Relaxed structures: Fm-3m Pt(100) on Pa-3 MgSe2(100)

5 cells of Pt(100) on 1 of MgSe2(100), with [031] along [010]; the film is strained by +3.5% and +3.5% in the plane and −6.0% along its normal. The learned potential PET-MAD placed the film on the substrate, for up to three pairs of terminations. DFT then relaxed up to 6 Å on each side of the interface, with the rest of the substrate held and the rest of the film rigid, and the same atoms of each slab alone.

The interface (Mg12Pt30Se24), relaxed in r2SCAN+rVV10:
66
Lattice="6.4411 0 0 0 6.4411 0 0 0 43.2" pbc="T T F"
Se 5.731 0.814 7.296
Se 3.928 4.031 7.292
Mg 3.337 0.027 8.222
Mg 6.322 3.251 8.223
Se 2.534 2.607 8.613
Se 0.686 5.831 8.616
Se 5.732 2.509 10.647
Se 3.929 5.727 10.648
Mg 3.185 3.2 11.239
Mg 0.034 6.424 11.242
Se 2.534 0.686 11.967
Se 0.686 3.907 11.967
Se 5.755 0.686 13.815
Se 3.907 3.907 13.815
Mg 3.22 0 14.501
Mg 0 3.22 14.501
Se 2.534 2.534 15.188
Se 0.686 5.755 15.188
Se 5.755 2.534 17.036
Se 3.907 5.755 17.036
Mg 0 0 17.722
Mg 3.22 3.22 17.722
Se 2.534 0.686 18.408
Se 0.686 3.907 18.408
Se 5.75 0.648 20.273
Se 3.899 3.899 20.27
Mg 3.158 0.011 20.895
Mg 0.012 3.23 20.911
Se 2.527 2.549 21.669
Se 0.649 5.758 21.723
Se 5.856 2.46 23.335
Se 3.821 5.667 23.35
Mg 3.586 3.224 24.16
Mg 5.915 0.251 24.564
Se 2.564 0.693 24.818
Se 0.665 4.003 25.215
Pt 4.116 1.028 26.611
Pt 5.175 4.862 26.638
Pt 1.293 6.089 26.62
Pt 2.739 3.517 26.677
Pt 0.124 2.236 26.777
Pt 3.349 5.483 28.545
Pt 5.878 0.376 28.583
Pt 2.057 1.558 28.592
Pt 4.567 2.921 28.599
Pt 0.743 4.245 28.617
Pt 3.952 0.964 30.45
Pt 0.092 2.284 30.438
Pt 2.665 3.559 30.445
Pt 1.382 6.133 30.445
Pt 5.249 4.853 30.456
Pt 5.889 0.334 32.269
Pt 2.024 1.623 32.269
Pt 4.601 2.911 32.269
Pt 0.736 4.199 32.269
Pt 3.312 5.487 32.269
Pt 3.959 0.979 34.116
Pt 0.094 2.267 34.116
Pt 2.671 3.555 34.116
Pt 5.247 4.843 34.116
Pt 1.382 6.131 34.116
Pt 5.891 0.336 35.915
Pt 2.026 1.625 35.915
Pt 4.603 2.913 35.915
Pt 0.738 4.201 35.915
Pt 3.314 5.489 35.915

The strained slab of Fm-3m Pt(100) alone (Pt30), relaxed in r2SCAN+rVV10:
30
Lattice="6.4411 0 0 0 6.4411 0 0 0 22.4" pbc="T T F"
Pt 3.936 0.985 6.655
Pt 0.07 2.272 6.655
Pt 2.647 3.561 6.655
Pt 5.224 4.849 6.655
Pt 1.359 6.138 6.655
Pt 5.867 0.34 8.454
Pt 2.003 1.629 8.454
Pt 4.579 2.917 8.454
Pt 0.715 4.205 8.454
Pt 3.291 5.493 8.454
Pt 3.934 0.984 10.286
Pt 0.07 2.272 10.286
Pt 2.646 3.56 10.286
Pt 5.223 4.848 10.286
Pt 1.358 6.137 10.286
Pt 5.867 0.34 12.124
Pt 2.002 1.628 12.124
Pt 4.579 2.916 12.124
Pt 0.714 4.204 12.124
Pt 3.29 5.493 12.124
Pt 3.937 0.984 13.972
Pt 0.072 2.272 13.972
Pt 2.649 3.561 13.972
Pt 5.225 4.849 13.972
Pt 1.36 6.137 13.972
Pt 5.869 0.342 15.77
Pt 2.004 1.63 15.77
Pt 4.581 2.918 15.77
Pt 0.716 4.206 15.77
Pt 3.292 5.495 15.77
